Relaxed surfaces of GaAs (Pa-3)

Miller indices refer to the conventional cell with roughly a = 6.9 Å. A slab's termination, or an adsorbate's site, needn't be the most stable one. Unless it was free, the lattice is the bulk crystal's, which may come from another functional.

A (100) slab (16 As and 16 Ga atoms), relaxed in r2SCAN+rVV10:
32
Lattice="6.9305 0 0 0 6.9305 0 0 0 25.8264" pbc="T T F"
As 5.86 0.946 6.718
As 4.535 4.411 6.718
Ga 0.711 2.205 7.624
Ga 2.755 5.67 7.624
Ga 4.585 2.434 8.188
Ga 5.811 5.899 8.188
As 2.561 1.014 8.516
As 0.905 4.479 8.516
As 5.919 2.456 10.39
As 4.477 5.922 10.39
Ga 1.082 1.093 10.597
Ga 2.383 4.558 10.597
Ga 4.543 1.055 11.791
Ga 5.853 4.52 11.791
As 2.487 2.482 11.964
As 0.978 5.947 11.964
As 5.952 0.984 13.863
As 4.444 4.449 13.863
Ga 1.077 2.411 14.036
Ga 2.388 5.876 14.036
Ga 4.548 2.372 15.23
Ga 5.848 5.837 15.23
As 2.453 1.009 15.436
As 1.012 4.474 15.436
As 6.026 2.451 17.31
As 4.37 5.916 17.31
Ga 1.12 1.031 17.639
Ga 2.345 4.497 17.639
Ga 4.176 1.261 18.202
Ga 6.22 4.726 18.202
As 2.395 2.52 19.108
As 1.07 5.985 19.108

A (111) slab (24 As and 24 Ga atoms), relaxed in r2SCAN+rVV10:
48
Lattice="9.8012 0 0 4.9006 8.4881 0 0 0 25.7051" pbc="T T F"
As 10.959 2.12 7.216
As 6.158 6.425 7.216
As 12.287 8.431 7.216
Ga 0 0 7.623
As 4.901 2.829 8.42
As 9.801 5.659 8.55
Ga 9.566 3.239 8.732
Ga 12.014 6.665 8.732
Ga 7.823 7.072 8.732
Ga 6.431 1.094 9.236
Ga 2.633 2.372 9.236
Ga 5.638 5.022 9.236
As 2.423 0.266 10.408
As 8.359 1.965 10.408
As 3.92 6.257 10.408
Ga 0 0 10.888
Ga 9.801 5.659 11.033
As 11.218 3.593 11.344
As 7.304 5.465 11.344
As 10.882 7.918 11.344
Ga 4.025 0.509 12.274
Ga 7.348 3.231 12.274
Ga 3.329 4.748 12.274
As 4.901 2.829 12.417
As 0 0 13.288
Ga 10.677 2.32 13.431
Ga 6.472 6.57 13.431
Ga 12.255 8.086 13.431
As 8.721 3.399 14.361
As 12.298 5.853 14.361
As 8.385 7.724 14.361
Ga 9.801 5.659 14.672
Ga 4.901 2.829 14.817
As 6.342 0.864 15.297
As 2.478 2.563 15.297
As 5.881 5.061 15.297
Ga 2.268 0.458 16.469
Ga 8.271 1.735 16.469
Ga 4.163 6.296 16.469
Ga 11.779 4.245 16.973
Ga 7.588 4.653 16.973
Ga 10.037 8.078 16.973
As 9.801 5.659 17.155
As 0 0 17.285
Ga 4.901 2.829 18.082
As 3.743 0.709 18.489
As 7.316 2.887 18.489
As 3.643 4.892 18.489

A (210) slab (32 As and 32 Ga atoms), relaxed in r2SCAN+rVV10:
64
Lattice="6.9305 0 0 0 15.4971 0 0 0 25.8874" pbc="T T F"
As 2.769 6.957 6.854
As 0.697 14.705 6.854
As 0.901 3.061 6.994
As 2.564 10.809 6.994
Ga 2.081 4.937 7.97
Ga 1.384 12.686 7.97
Ga 1.942 1.089 8.111
Ga 1.523 8.838 8.111
Ga 6.089 3.394 8.631
Ga 4.306 11.143 8.631
Ga 4.333 7.488 8.71
Ga 6.063 15.236 8.71
As 4.446 1.586 9.127
As 5.949 9.335 9.127
As 5.96 5.725 9.529
As 4.436 13.474 9.529
As 0.996 0.491 10.248
As 2.469 8.239 10.248
As 2.51 4.377 10.337
As 0.955 12.126 10.337
Ga 1.102 6.285 10.932
Ga 2.363 14.033 10.932
Ga 1.113 2.64 11.422
Ga 2.353 10.389 11.422
Ga 4.566 5.183 11.452
Ga 5.829 12.931 11.452
Ga 4.578 1.454 11.727
Ga 5.817 9.203 11.727
As 5.92 3.345 12.478
As 4.476 11.094 12.478
As 4.391 7.339 12.66
As 6.005 15.088 12.66
As 2.54 1.959 13.228
As 0.925 9.708 13.228
As 1.011 5.953 13.409
As 2.454 13.702 13.409
Ga 1.113 0.096 14.161
Ga 2.352 7.844 14.161
Ga 2.364 4.116 14.435
Ga 1.101 11.864 14.435
Ga 5.818 6.658 14.465
Ga 4.578 14.407 14.465
Ga 5.828 3.014 14.955
Ga 4.568 10.762 14.955
As 4.421 4.921 15.55
As 5.975 12.67 15.55
As 4.461 1.059 15.64
As 5.934 8.807 15.64
As 0.97 3.573 16.358
As 2.495 11.322 16.358
As 2.484 7.712 16.76
As 0.981 15.461 16.76
Ga 2.598 1.81 17.177
Ga 0.867 9.559 17.177
Ga 0.841 5.904 17.257
Ga 2.624 13.652 17.257
Ga 5.407 0.46 17.776
Ga 4.988 8.209 17.776
Ga 4.849 4.361 17.918
Ga 5.547 12.11 17.918
As 6.029 6.237 18.894
As 4.367 13.986 18.894
As 4.162 2.341 19.033
As 6.234 10.09 19.033

A (201) slab (32 As and 32 Ga atoms), relaxed in r2SCAN+rVV10:
64
Lattice="6.9305 0 0 0 15.4971 0 0 0 25.7594" pbc="T T F"
As 0.559 9.976 6.948
As 5.874 14.186 7.019
As 1.157 4.151 7.241
Ga 5.698 3.928 7.747
Ga 6.129 11.876 7.836
Ga 0.947 6.406 8.01
As 6.141 8.121 7.973
Ga 4.554 6.057 8.362
As 2.515 13.507 8.438
Ga 0.744 15.049 8.365
As 4.408 2.013 8.618
Ga 2.245 9.811 8.852
Ga 4.513 14.852 8.947
Ga 2.316 3.183 9.264
As 2.688 7.362 9.31
As 4.416 10.984 9.421
As 0.96 1.332 10.052
Ga 5.858 9.167 10.19
As 6.051 5.155 10.377
Ga 1.167 12.892 10.465
Ga 5.805 2.602 10.575
As 1.007 10.405 10.847
As 5.959 14.16 10.949
Ga 1.233 6.267 11.14
As 2.556 4.331 11.598
Ga 4.554 12.29 11.571
Ga 2.379 0.487 11.947
As 4.455 8.174 11.961
Ga 4.58 5.691 12.226
As 2.504 13.517 12.362
As 4.472 1.759 12.491
Ga 2.397 9.41 12.65
Ga 5.862 15.385 13.11
As 1.007 7.539 13.268
As 5.969 11.279 13.398
Ga 1.114 3.607 13.533
As 0.99 1.124 13.798
Ga 5.844 8.811 13.812
As 6.022 4.967 14.162
Ga 1.089 12.505 14.189
Ga 4.698 3.032 14.619
As 2.494 10.635 14.811
As 4.472 14.39 14.912
Ga 2.34 6.696 15.184
Ga 4.633 11.903 15.295
As 2.586 4.143 15.383
Ga 2.393 0.131 15.569
As 4.426 7.967 15.708
As 0.951 13.811 16.338
As 6.153 1.936 16.449
Ga 5.781 6.116 16.495
Ga 1.048 9.943 16.812
Ga 5.711 14.985 16.907
As 0.943 7.285 17.142
As 5.981 11.288 17.322
Ga 1.089 3.241 17.397
Ga 4.209 9.747 17.394
Ga 4.413 2.892 17.749
As 2.675 1.178 17.786
Ga 2.664 12.919 17.924
Ga 2.233 5.37 18.013
As 4.622 5.147 18.519
As 2.408 10.609 18.741
As 4.024 14.82 18.812
